Relaxed structures from a DFT study of self-trapped holes (a peroxide at charge +2) in amorphous In-Ga-Zn oxide (In:Ga:Zn = 1:3:2)

They can include metastable forms and reference structures, such as a clean host or a free molecule. Learned potentials proposed many of the starting structures, and made any amorphous part.

A periodic cell (Ga36In12O96Zn24, charge +2), relaxed in r2SCAN:
168
Lattice="12.8426 0 0 0 12.8426 0 0 0 12.8426" pbc="T T T"
In 2.055 3.145 0.039
O 8.506 11.694 0.029
O 4.11 8.644 0.229
Ga 10.252 12.158 0.222
O 7.086 1.362 0.289
Ga 5.982 2.856 0.287
In 3.513 6.555 0.336
In 8.916 2.582 0.401
Zn 10.12 7.799 0.408
O 7.354 4.044 0.584
Zn 0.142 6.029 0.573
Zn 12.02 2.945 0.663
O 6.445 9.643 0.688
O 0.808 12.118 0.696
O 10.398 3.899 0.903
O 2.28 1.385 1.21
O 0.661 4.194 1.294
In 7.252 5.964 1.29
O 11.292 6.585 1.331
O 1.727 6.947 1.267
In 4.521 10.518 1.274
O 4.575 3.03 1.416
O 9.789 9.374 1.444
Zn 8.086 10.249 1.367
Zn 1.171 8.707 1.57
Ga 7.107 0.394 1.885
O 10.906 11.997 1.93
O 5.288 12.498 1.944
Zn 4.054 1.172 2.058
Ga 10.465 5.202 2.203
O 9.046 1.482 2.291
O 4.439 6.074 2.381
O 2.616 10.252 2.396
Ga 1.124 11.357 2.35
O 5.681 6.878 2.506
O 12.78 9.919 2.468
Ga 10.986 10.18 2.516
O 11.967 1.978 2.634
Zn 1.065 1.668 2.715
O 7.813 11.708 2.718
Ga 10.672 0.741 2.816
O 8.726 5.636 2.752
Zn 5.025 3.953 2.99
Zn 0.613 4.859 3.117
O 6.725 1.654 3.291
O 5.112 9.789 3.31
O 1.254 12.713 3.56
O 11.497 4.772 3.72
Zn 6.03 11.441 3.693
O 3.616 1.788 3.904
Ga 3.235 6.229 3.926
O 1.435 6.399 3.933
O 1.115 3.162 4.033
Zn 5.718 8.086 4.046
Ga 8.469 1.852 4.151
O 6.369 4.693 4.177
O 10.318 10.293 4.22
Zn 12.003 3 4.51
O 3.734 4.522 4.474
Ga 8.187 5.012 4.459
In 3.329 9.854 4.495
Zn 8.93 11.629 4.459
O 10.03 0.532 4.552
Ga 2.663 0.181 4.71
O 4.442 12.285 4.715
O 9.081 3.451 4.838
O 11.757 7.603 4.832
O 3.891 7.665 4.837
In 5.545 1.24 4.966
Ga 0.729 7.65 5.129
O 1.368 9.368 5.101
Ga 2.632 3.078 5.155
Zn 10.964 5.883 5.293
O 7.211 11.499 5.337
O 7.005 8.421 5.41
O 9.051 6.27 5.526
Ga 10.869 9.064 5.454
O 7.605 1.426 5.787
Ga 5.407 4.543 5.785
O 2.451 11.498 5.89
O 2.25 1.381 6.032
O 4.897 2.808 6.223
Ga 6.54 10.011 6.223
O 4.7 10.051 6.239
Zn 11.1 0.394 6.353
O 11.996 2.276 6.432
Ga 0.795 10.752 6.419
Ga 8.31 7.637 6.49
O 1.39 7.02 6.734
O 9.557 8.952 6.745
O 12.014 9.803 6.673
O 1.851 3.756 6.798
O 7.015 4.674 6.791
O 11.928 5.135 6.794
Zn 3.364 7.199 6.751
Ga 4.164 11.758 6.765
Zn 8.09 3.042 6.872
O 5.403 0.277 7.04
O 4.491 5.615 6.99
O 12.758 12.372 6.996
Ga 1.029 2.088 7.2
O 9.641 12.269 7.176
In 7.615 12.724 7.317
Ga 11.314 3.619 7.637
Zn 10.287 10.583 7.734
Ga 0.467 5.837 7.839
O 7.117 10.648 7.847
Ga 5.296 1.939 7.876
O 9.542 3.527 8.091
Zn 3.24 4.434 8.091
O 7.432 7.571 8.125
O 1.249 10.168 8.229
In 6.306 5.83 8.344
O 3.799 8.258 8.269
O 7.094 1.907 8.356
Zn 12.594 8.891 8.385
O 3.694 11.558 8.541
Ga 2.989 9.867 8.674
O 1.062 1.434 8.904
O 4.099 2.872 8.882
O 12.337 7.1 8.904
O 1.818 5.363 9.018
In 0.146 12.259 9.095
O 12.22 3.779 9.198
O 11.521 10.366 9.29
In 7.109 9.288 9.381
O 4.711 5.821 9.666
O 11.491 0.931 9.789
Ga 9.078 4.139 9.762
O 7.475 5.128 10.042
Ga 4.235 7.628 9.961
Ga 12.774 2.314 10.134
O 8.481 0.092 10.188
O 5.317 0.709 10.176
Zn 7.104 1.572 10.309
O 10.039 5.56 10.444
O 3.63 9.688 10.397
O 8.844 9.963 10.405
Ga 4.211 2.124 10.544
Ga 11.587 6.55 10.498
O 5.986 8.038 10.624
In 4.501 11.668 10.553
Ga 9.942 1.109 10.669
O 6.352 10.809 10.714
Ga 1.821 5.749 10.777
Ga 10.615 9.733 10.764
O 8.878 2.674 10.899
O 1.115 12.031 10.945
O 2.822 7.274 11.128
Zn 5.676 5.066 11.153
Zn 8.476 6.438 11.152
Ga 7.961 11.462 11.158
O 5.552 3.142 11.369
O 10.825 8.03 11.373
O 2.799 1.641 11.525
O 0.137 5.895 11.486
O 0.219 2.523 11.927
Zn 2.581 9.17 11.874
O 2.887 4.806 12.02
O 11.233 11.005 12.002
Ga 0.233 10.988 12.187
Ga 2.183 0.116 12.473
O 10.337 1.068 12.515
Ga 5.931 8.265 12.474
O 0.853 9.335 12.536
O 3.598 11.728 12.486
O 5.605 6.324 12.691
O 8.192 7.277 12.788

A periodic cell (Ga36In12O96Zn24, charge +2), relaxed in HSE06:
168
Lattice="12.8426 0 0 0 12.8426 0 0 0 12.8426" pbc="T T T"
In 2.024 3.15 0.017
O 8.509 11.67 0.011
O 4.09 8.652 0.232
Ga 10.242 12.153 0.221
O 7.087 1.372 0.313
Ga 5.987 2.864 0.294
In 3.508 6.56 0.336
In 8.906 2.581 0.417
Zn 10.133 7.799 0.421
O 7.355 4.055 0.577
Zn 0.146 6.03 0.564
Zn 12.011 2.953 0.669
O 6.424 9.639 0.682
O 0.828 12.124 0.687
O 10.382 3.889 0.918
O 2.28 1.409 1.193
O 1.728 6.963 1.247
O 0.653 4.194 1.292
In 7.256 5.968 1.281
O 11.293 6.568 1.334
In 4.509 10.525 1.272
O 4.607 3.027 1.442
O 9.793 9.381 1.445
Zn 8.077 10.243 1.351
Zn 1.18 8.728 1.555
Ga 7.081 0.393 1.894
O 10.892 12.003 1.928
O 5.269 12.496 1.943
Zn 4.046 1.191 2.064
Ga 10.457 5.198 2.208
O 9.04 1.494 2.305
Ga 1.131 11.363 2.341
O 4.444 6.088 2.386
O 2.615 10.255 2.393
O 5.683 6.83 2.526
O 12.779 9.938 2.459
Ga 10.988 10.189 2.511
O 11.966 1.965 2.646
Zn 1.068 1.67 2.711
O 7.796 11.706 2.702
Ga 10.659 0.745 2.815
O 8.716 5.626 2.751
Zn 5.018 3.954 3.018
Zn 0.603 4.862 3.12
O 6.721 1.627 3.311
O 5.092 9.792 3.305
O 1.281 12.716 3.543
O 11.487 4.772 3.726
Zn 6.014 11.441 3.69
O 3.616 1.792 3.917
Ga 3.243 6.224 3.934
O 1.448 6.406 3.916
O 1.115 3.168 4.028
Zn 5.712 8.092 4.036
Ga 8.461 1.843 4.159
O 6.368 4.683 4.209
O 10.318 10.279 4.212
Zn 8.922 11.616 4.427
O 10.019 0.522 4.547
Zn 12.008 2.997 4.505
O 3.73 4.523 4.489
Ga 8.185 5.005 4.454
In 3.323 9.844 4.494
Ga 2.666 0.182 4.712
O 4.444 12.301 4.725
O 9.06 3.443 4.842
O 11.77 7.601 4.848
O 3.892 7.662 4.838
In 5.54 1.242 4.978
Ga 0.743 7.643 5.126
O 1.378 9.361 5.107
Ga 2.622 3.075 5.151
Zn 10.961 5.888 5.304
O 7.211 11.488 5.325
O 7.01 8.426 5.399
Ga 10.88 9.064 5.45
O 9.037 6.262 5.528
O 7.598 1.419 5.791
Ga 5.413 4.533 5.811
O 2.453 11.494 5.882
O 2.227 1.378 6.019
O 4.905 2.798 6.231
Ga 6.536 10.006 6.211
O 4.701 10.055 6.22
Zn 11.093 0.387 6.358
O 11.994 2.277 6.435
Ga 0.803 10.75 6.429
Ga 8.309 7.643 6.48
O 1.403 6.997 6.72
O 9.569 8.939 6.736
O 12.017 9.809 6.666
O 1.855 3.739 6.796
O 7.006 4.656 6.829
O 11.928 5.139 6.806
Zn 3.377 7.194 6.759
Ga 4.166 11.754 6.757
Zn 8.095 3.035 6.882
O 5.403 0.269 7.043
O 4.497 5.606 7.004
O 12.752 12.36 7.011
Ga 1.022 2.084 7.196
O 9.633 12.271 7.191
In 7.61 12.708 7.285
Ga 11.317 3.622 7.64
Zn 10.284 10.579 7.731
Ga 0.47 5.845 7.841
O 7.118 10.639 7.831
Ga 5.306 1.929 7.877
O 9.55 3.524 8.102
Zn 3.236 4.412 8.088
O 7.423 7.577 8.111
O 1.26 10.161 8.223
O 3.803 8.267 8.272
O 7.097 1.872 8.352
In 6.322 5.833 8.354
Zn 12.591 8.904 8.383
O 3.713 11.549 8.535
Ga 2.994 9.872 8.676
O 1.047 1.431 8.896
O 4.114 2.857 8.887
O 12.348 7.109 8.903
O 1.821 5.361 9.018
In 0.133 12.274 9.099
O 12.232 3.769 9.189
O 11.519 10.367 9.291
In 7.112 9.291 9.367
O 4.741 5.836 9.67
O 11.492 0.931 9.811
Ga 9.087 4.139 9.769
O 7.494 5.141 10.049
Ga 4.244 7.63 9.952
Ga 12.773 2.313 10.129
O 8.503 0.087 10.211
O 5.316 0.709 10.215
Zn 7.118 1.536 10.294
O 10.062 5.555 10.433
O 3.624 9.701 10.396
O 8.847 9.954 10.384
Ga 11.594 6.562 10.491
In 4.512 11.663 10.548
Ga 4.216 2.128 10.555
O 5.979 8.068 10.621
Ga 9.946 1.117 10.689
O 6.363 10.819 10.681
Ga 1.825 5.757 10.773
Ga 10.615 9.737 10.764
O 8.882 2.676 10.902
O 1.102 12.042 10.936
O 2.838 7.271 11.119
Ga 7.971 11.449 11.144
Zn 5.698 5.078 11.158
Zn 8.515 6.437 11.158
O 5.523 3.162 11.395
O 10.82 8.033 11.366
O 2.786 1.654 11.513
O 0.145 5.918 11.475
O 0.202 2.54 11.919
Zn 2.571 9.158 11.857
O 2.862 4.819 12.038
O 11.233 11.011 11.999
Ga 0.231 11.006 12.183
Ga 2.195 0.125 12.463
O 10.319 1.066 12.532
Ga 5.891 8.28 12.464
O 0.851 9.358 12.526
O 3.61 11.743 12.474
O 5.599 6.35 12.696
O 8.223 7.249 12.804

A periodic cell (Ga36In12O96Zn24), relaxed in r2SCAN:
168
Lattice="12.8426 0 0 0 12.8426 0 0 0 12.8426" pbc="T T T"
In 2.056 3.123 0.042
O 8.488 11.692 0.061
Ga 10.23 12.134 0.227
O 7.104 1.338 0.28
Ga 6.003 2.842 0.29
In 8.927 2.562 0.407
In 3.474 6.478 0.432
Zn 10.059 7.736 0.361
O 4.084 8.581 0.377
O 6.378 9.939 0.363
Zn 0.04 5.89 0.485
O 7.385 4.011 0.603
Zn 12.017 2.815 0.672
O 0.785 12.09 0.691
O 10.441 3.854 0.886
O 1.551 6.915 1.121
O 2.264 1.36 1.211
O 0.623 4.12 1.284
In 7.307 5.937 1.323
O 11.261 6.556 1.323
In 4.5 10.545 1.261
O 4.59 2.961 1.4
Zn 0.818 8.557 1.434
O 9.734 9.344 1.396
Zn 7.979 10.161 1.351
Ga 7.109 0.35 1.864
O 10.891 11.96 1.933
O 5.289 12.505 1.95
O 6.519 7.681 1.959
Zn 4.058 1.166 2.059
Ga 10.488 5.139 2.209
O 9.06 1.455 2.3
O 4.031 5.801 2.299
Ga 1.112 11.313 2.345
O 12.727 9.882 2.421
Ga 10.92 10.139 2.485
O 2.664 10.369 2.455
O 11.967 1.926 2.649
Zn 1.075 1.631 2.733
O 7.805 11.662 2.711
Ga 10.669 0.696 2.835
O 8.779 5.5 2.782
Zn 4.908 4.156 2.855
Zn 0.633 4.846 3.083
O 6.737 1.59 3.293
O 5.125 9.811 3.281
O 1.186 12.673 3.578
O 11.519 4.727 3.73
Zn 5.895 8.056 3.693
Zn 6.008 11.452 3.696
O 3.563 1.728 3.901
Ga 3.211 6.197 3.855
O 1.4 6.385 3.919
O 1.12 3.146 4.024
O 6.328 4.813 4.104
Ga 8.45 1.798 4.157
O 10.291 10.231 4.203
Zn 8.896 11.57 4.435
Zn 12.03 2.971 4.517
Ga 8.155 4.978 4.479
In 3.354 9.766 4.456
O 10.016 0.468 4.562
O 3.721 4.493 4.572
Ga 2.633 0.131 4.703
O 4.436 12.27 4.749
O 3.944 7.625 4.758
O 11.759 7.561 4.845
O 9.025 3.397 4.872
In 5.516 1.231 4.951
Ga 0.74 7.619 5.125
O 1.363 9.342 5.08
Ga 2.626 3.05 5.16
Zn 10.958 5.84 5.293
O 7.192 11.416 5.333
O 6.947 8.315 5.365
Ga 10.857 9.016 5.447
O 9.055 6.23 5.537
Ga 5.362 4.534 5.72
O 7.582 1.344 5.786
O 2.434 11.467 5.889
O 2.23 1.348 6.028
O 4.921 2.773 6.232
Ga 6.499 9.9 6.179
O 4.664 9.998 6.237
Zn 11.075 0.345 6.357
O 11.987 2.239 6.428
Ga 0.792 10.712 6.404
Ga 8.265 7.595 6.473
O 7 4.636 6.713
O 1.447 7.008 6.719
Zn 3.463 7.244 6.702
O 9.544 8.891 6.731
O 11.996 9.781 6.656
O 1.831 3.722 6.811
O 11.948 5.102 6.796
Ga 4.142 11.709 6.762
Zn 8.061 2.988 6.858
O 4.497 5.597 6.994
O 12.742 12.337 6.98
O 5.389 0.223 7.071
Ga 1.021 2.056 7.201
O 9.612 12.234 7.198
In 7.564 12.621 7.293
Ga 11.313 3.59 7.636
Zn 10.208 10.521 7.728
Ga 0.499 5.839 7.807
O 7.161 10.502 7.792
Ga 5.295 1.896 7.891
O 9.534 3.492 8.055
Zn 3.238 4.436 8.078
O 7.415 7.511 8.132
O 1.227 10.137 8.234
In 6.282 5.761 8.307
O 3.812 8.223 8.325
O 7.097 1.865 8.358
Zn 12.556 8.883 8.378
O 3.657 11.507 8.538
Ga 2.965 9.813 8.72
O 1.046 1.392 8.898
O 4.101 2.872 8.873
O 12.333 7.084 8.861
O 1.801 5.329 9.017
In 0.123 12.218 9.074
O 12.162 3.707 9.228
O 11.464 10.337 9.274
In 7.049 9.229 9.422
Ga 9.082 4.099 9.734
O 4.718 5.814 9.668
O 11.48 0.867 9.797
O 7.443 5.03 9.976
O 5.275 0.709 10.146
Ga 12.761 2.253 10.142
Ga 4.292 7.622 10.052
O 8.481 0.051 10.256
Zn 7.097 1.504 10.303
O 9.989 5.588 10.341
Ga 11.559 6.531 10.446
Ga 4.205 2.139 10.547
O 3.587 9.684 10.453
O 8.798 9.904 10.469
O 6.349 10.931 10.475
In 4.457 11.661 10.554
Ga 9.94 1.071 10.689
Ga 1.821 5.743 10.774
O 5.992 8.039 10.784
Ga 10.582 9.709 10.773
O 8.911 2.653 10.896
O 1.093 12.045 10.928
Zn 8.352 6.417 11.025
Zn 5.635 5.054 11.173
O 2.83 7.246 11.157
Ga 7.903 11.406 11.212
O 5.569 3.117 11.369
O 0.095 5.81 11.407
O 10.892 8.021 11.368
O 2.793 1.633 11.517
O 0.224 2.432 11.934
O 2.861 4.763 11.991
Zn 2.614 9.09 11.978
O 11.213 11.001 11.989
Ga 0.218 10.99 12.156
Ga 2.154 0.12 12.474
O 10.363 1.05 12.537
O 0.817 9.33 12.451
O 3.576 11.755 12.485
O 5.565 6.206 12.723
O 8.224 7.197 12.682
Ga 5.977 8.16 12.833

A periodic cell (Ga36In12O96Zn24, charge +1, net moment 1 μB), relaxed in r2SCAN:
168
Lattice="12.8426 0 0 0 12.8426 0 0 0 12.8426" pbc="T T T"
O 8.5 11.695 0.035
In 2.076 3.145 0.053
Ga 10.245 12.158 0.228
O 7.107 1.354 0.293
Ga 6.002 2.85 0.293
O 4.095 8.626 0.264
In 8.933 2.579 0.408
In 3.507 6.521 0.419
Zn 10.111 7.783 0.393
Zn 0.106 6.003 0.544
O 7.38 4.037 0.568
O 6.432 9.713 0.597
Zn 12.04 2.911 0.669
O 0.802 12.126 0.699
O 10.431 3.884 0.893
O 2.288 1.383 1.221
O 1.64 6.981 1.188
O 0.661 4.182 1.294
In 7.302 5.954 1.288
O 11.278 6.576 1.332
In 4.513 10.51 1.286
O 4.598 2.997 1.415
O 9.781 9.369 1.431
Zn 8.065 10.229 1.359
Zn 1.068 8.698 1.54
Ga 7.107 0.374 1.881
O 10.896 11.995 1.937
O 5.292 12.495 1.953
Zn 4.074 1.183 2.074
Ga 10.489 5.173 2.21
O 9.069 1.492 2.301
O 4.168 5.901 2.313
O 6.133 7.295 2.343
O 2.613 10.273 2.409
Ga 1.124 11.362 2.354
O 12.761 9.933 2.471
Ga 10.964 10.178 2.514
O 11.984 1.968 2.649
Zn 1.088 1.674 2.733
O 7.818 11.692 2.717
Ga 10.683 0.739 2.83
O 8.768 5.573 2.757
Zn 4.938 4.158 2.887
Zn 0.625 4.868 3.108
O 6.748 1.614 3.298
O 5.107 9.816 3.326
O 1.238 12.713 3.575
O 11.514 4.758 3.733
Zn 6.023 11.457 3.708
Ga 3.217 6.229 3.843
O 3.588 1.774 3.911
O 1.411 6.416 3.922
O 1.127 3.174 4.041
Zn 5.747 8.068 4.005
O 6.348 4.77 4.138
Ga 8.469 1.846 4.157
O 10.302 10.277 4.221
Zn 12.029 2.999 4.524
Ga 8.168 5.023 4.458
In 3.329 9.834 4.492
Zn 8.919 11.622 4.456
O 10.031 0.52 4.562
O 3.726 4.537 4.552
Ga 2.657 0.186 4.718
O 4.447 12.302 4.744
O 11.753 7.597 4.848
O 3.906 7.653 4.799
O 9.05 3.452 4.857
In 5.536 1.265 4.958
Ga 0.73 7.644 5.133
O 1.364 9.365 5.108
Ga 2.639 3.093 5.173
Zn 10.958 5.874 5.296
O 7.21 11.482 5.346
O 9.05 6.278 5.526
O 6.965 8.396 5.462
Ga 10.861 9.056 5.462
Ga 5.379 4.564 5.745
O 7.601 1.414 5.794
O 2.444 11.501 5.889
O 2.25 1.39 6.047
O 4.912 2.815 6.229
Ga 6.521 10 6.234
O 4.682 10.052 6.254
Zn 11.096 0.389 6.361
O 12 2.272 6.438
Ga 0.794 10.749 6.417
Ga 8.3 7.631 6.508
O 1.411 7.019 6.732
Zn 3.396 7.212 6.718
O 12.006 9.809 6.673
O 1.843 3.765 6.823
O 7.007 4.681 6.753
O 11.935 5.131 6.798
O 9.553 8.947 6.755
Ga 4.158 11.766 6.767
Zn 8.082 3.051 6.856
O 4.503 5.625 7.005
O 12.755 12.369 6.996
O 5.406 0.278 7.061
Ga 1.034 2.097 7.215
O 9.636 12.273 7.196
In 7.603 12.715 7.318
Ga 11.316 3.617 7.641
Zn 10.27 10.578 7.742
Ga 0.488 5.834 7.83
Ga 5.304 1.948 7.877
O 7.126 10.629 7.852
O 9.541 3.524 8.079
Zn 3.254 4.453 8.105
O 7.456 7.547 8.164
O 1.246 10.168 8.23
In 6.302 5.812 8.331
O 3.795 8.249 8.278
O 7.099 1.919 8.365
Zn 12.59 8.894 8.383
O 3.683 11.555 8.544
Ga 2.988 9.859 8.683
O 1.066 1.427 8.911
O 4.101 2.873 8.886
O 12.341 7.1 8.887
O 1.816 5.359 9.031
In 0.15 12.253 9.091
O 12.21 3.758 9.209
O 11.516 10.365 9.29
In 7.097 9.277 9.399
O 4.71 5.81 9.664
O 11.495 0.918 9.793
Ga 9.078 4.132 9.752
O 7.464 5.098 10.023
Ga 4.235 7.615 9.975
Ga 12.779 2.3 10.145
O 8.482 0.092 10.201
O 5.314 0.702 10.185
Zn 7.102 1.572 10.314
O 10.024 5.578 10.404
O 3.604 9.693 10.413
O 8.841 9.957 10.418
Ga 4.219 2.124 10.549
Ga 11.583 6.549 10.477
In 4.485 11.664 10.563
Ga 9.946 1.103 10.672
O 5.969 8.045 10.654
O 6.35 10.836 10.67
Ga 1.824 5.747 10.792
Ga 10.615 9.734 10.77
O 8.898 2.674 10.898
O 1.116 12.054 10.943
Zn 8.439 6.435 11.108
O 2.825 7.264 11.139
Zn 5.657 5.062 11.163
Ga 7.952 11.458 11.165
O 5.573 3.13 11.368
O 10.856 8.034 11.371
O 2.809 1.642 11.533
O 0.118 5.859 11.46
O 0.239 2.498 11.935
Zn 2.577 9.126 11.903
O 2.891 4.798 12.019
O 11.228 11.019 11.999
Ga 0.231 11.011 12.177
Ga 2.188 0.125 12.487
O 10.348 1.065 12.518
Ga 5.912 8.222 12.533
O 0.83 9.354 12.506
O 3.598 11.738 12.5
O 5.609 6.297 12.688
O 8.215 7.266 12.749

A periodic cell (Ga36In12O96Zn24), relaxed in r2SCAN:
168
Lattice="12.8426 0 0 0 12.8426 0 0 0 12.8426" pbc="T T T"
In 2.05 3.134 0.049
O 8.489 11.685 0.05
Ga 10.232 12.126 0.222
O 7.094 1.33 0.28
Ga 6 2.839 0.288
In 8.922 2.551 0.409
In 3.493 6.47 0.429
Zn 10.056 7.738 0.365
O 4.096 8.574 0.352
O 6.379 9.936 0.358
Zn 0.065 5.985 0.524
O 7.383 4.006 0.602
Zn 12.022 2.854 0.666
O 0.773 12.109 0.686
O 10.428 3.845 0.892
O 2.259 1.369 1.21
O 1.599 6.957 1.151
In 4.49 10.532 1.236
O 0.624 4.154 1.28
In 7.304 5.934 1.326
O 11.24 6.547 1.324
Zn 7.98 10.162 1.343
O 4.586 2.958 1.396
O 9.731 9.347 1.39
Zn 1.065 8.676 1.533
Ga 7.09 0.343 1.862
O 10.885 11.957 1.931
O 5.267 12.494 1.947
O 6.508 7.678 1.956
Zn 4.05 1.168 2.06
Ga 10.479 5.133 2.211
O 9.056 1.451 2.302
O 4.045 5.793 2.3
Ga 1.088 11.332 2.34
O 2.579 10.248 2.384
O 12.726 9.9 2.45
Ga 10.925 10.129 2.481
Zn 1.072 1.641 2.73
O 11.966 1.926 2.655
O 7.788 11.656 2.703
Ga 10.667 0.694 2.831
O 8.77 5.494 2.784
Zn 4.91 4.144 2.858
Zn 0.62 4.842 3.089
O 6.731 1.582 3.29
O 5.08 9.815 3.262
O 1.214 12.68 3.566
O 11.51 4.722 3.735
Zn 5.873 8.057 3.683
Zn 5.993 11.442 3.688
Ga 3.207 6.187 3.846
O 3.564 1.732 3.904
O 1.396 6.377 3.926
O 1.115 3.144 4.03
O 6.325 4.797 4.106
Ga 8.447 1.791 4.155
O 10.276 10.22 4.195
Zn 8.888 11.563 4.424
Zn 12.023 2.965 4.52
Ga 8.15 4.969 4.481
In 3.331 9.749 4.451
O 10.013 0.458 4.559
O 3.717 4.489 4.573
Ga 2.639 0.14 4.71
O 3.939 7.618 4.75
O 4.432 12.268 4.744
O 9.023 3.389 4.873
O 11.753 7.553 4.854
In 5.516 1.228 4.952
Ga 0.731 7.604 5.135
O 1.356 9.328 5.089
Ga 2.622 3.052 5.165
Zn 10.95 5.834 5.296
O 6.943 8.319 5.346
O 7.182 11.413 5.322
Ga 10.851 9.014 5.443
O 9.047 6.225 5.536
Ga 5.358 4.526 5.72
O 7.58 1.338 5.784
O 2.427 11.46 5.876
O 2.228 1.349 6.035
O 4.916 2.768 6.235
Ga 6.493 9.898 6.171
O 4.657 9.99 6.223
Zn 11.07 0.339 6.356
O 11.983 2.235 6.433
Ga 0.787 10.706 6.408
Ga 8.257 7.597 6.459
O 6.998 4.63 6.71
O 1.445 6.998 6.727
Zn 3.46 7.235 6.697
O 9.537 8.89 6.727
O 11.989 9.778 6.655
O 1.827 3.724 6.816
O 11.942 5.098 6.8
Ga 4.138 11.701 6.752
Zn 8.057 2.982 6.859
O 4.496 5.593 6.992
O 12.738 12.33 6.984
O 5.384 0.217 7.064
Ga 1.017 2.058 7.207
O 9.61 12.231 7.203
In 7.562 12.618 7.292
Ga 11.307 3.586 7.638
Zn 10.207 10.517 7.727
Ga 0.495 5.829 7.814
O 7.148 10.504 7.784
Ga 5.285 1.886 7.894
O 9.528 3.489 8.058
Zn 3.238 4.44 8.085
O 7.402 7.516 8.115
O 1.226 10.124 8.229
In 6.287 5.759 8.3
O 3.817 8.216 8.316
O 7.089 1.861 8.354
Zn 12.553 8.874 8.377
O 3.651 11.501 8.526
Ga 2.966 9.805 8.709
O 1.039 1.39 8.902
O 4.093 2.87 8.872
O 12.333 7.077 8.871
O 1.792 5.314 9.027
In 0.113 12.214 9.079
O 12.153 3.706 9.233
O 11.465 10.333 9.273
In 7.045 9.229 9.412
Ga 9.084 4.099 9.738
O 4.721 5.801 9.66
O 11.474 0.868 9.798
O 7.449 5.036 9.974
Ga 4.298 7.609 10.041
O 5.262 0.709 10.13
Ga 12.755 2.252 10.146
O 8.467 0.053 10.247
Zn 7.086 1.512 10.302
O 9.993 5.583 10.354
O 3.591 9.682 10.441
Ga 4.197 2.14 10.545
Ga 11.562 6.528 10.461
O 8.797 9.909 10.452
O 6.342 10.928 10.471
In 4.45 11.66 10.543
Ga 9.929 1.067 10.685
Ga 1.815 5.739 10.781
O 5.997 8.031 10.773
Ga 10.579 9.708 10.771
O 8.903 2.651 10.895
O 1.09 12.039 10.927
Zn 8.359 6.42 11.031
O 2.835 7.239 11.143
Zn 5.647 5.047 11.164
Ga 7.899 11.406 11.203
O 5.576 3.106 11.36
O 0.101 5.832 11.438
O 10.879 8.02 11.368
O 2.786 1.642 11.518
O 0.222 2.437 11.937
O 2.867 4.762 11.99
Zn 2.612 9.073 11.952
O 11.218 10.995 11.985
Ga 0.223 10.98 12.162
Ga 2.147 0.128 12.468
O 10.351 1.042 12.53
O 0.845 9.339 12.496
O 3.573 11.764 12.479
O 5.574 6.197 12.713
O 8.21 7.207 12.683
Ga 5.992 8.155 12.822
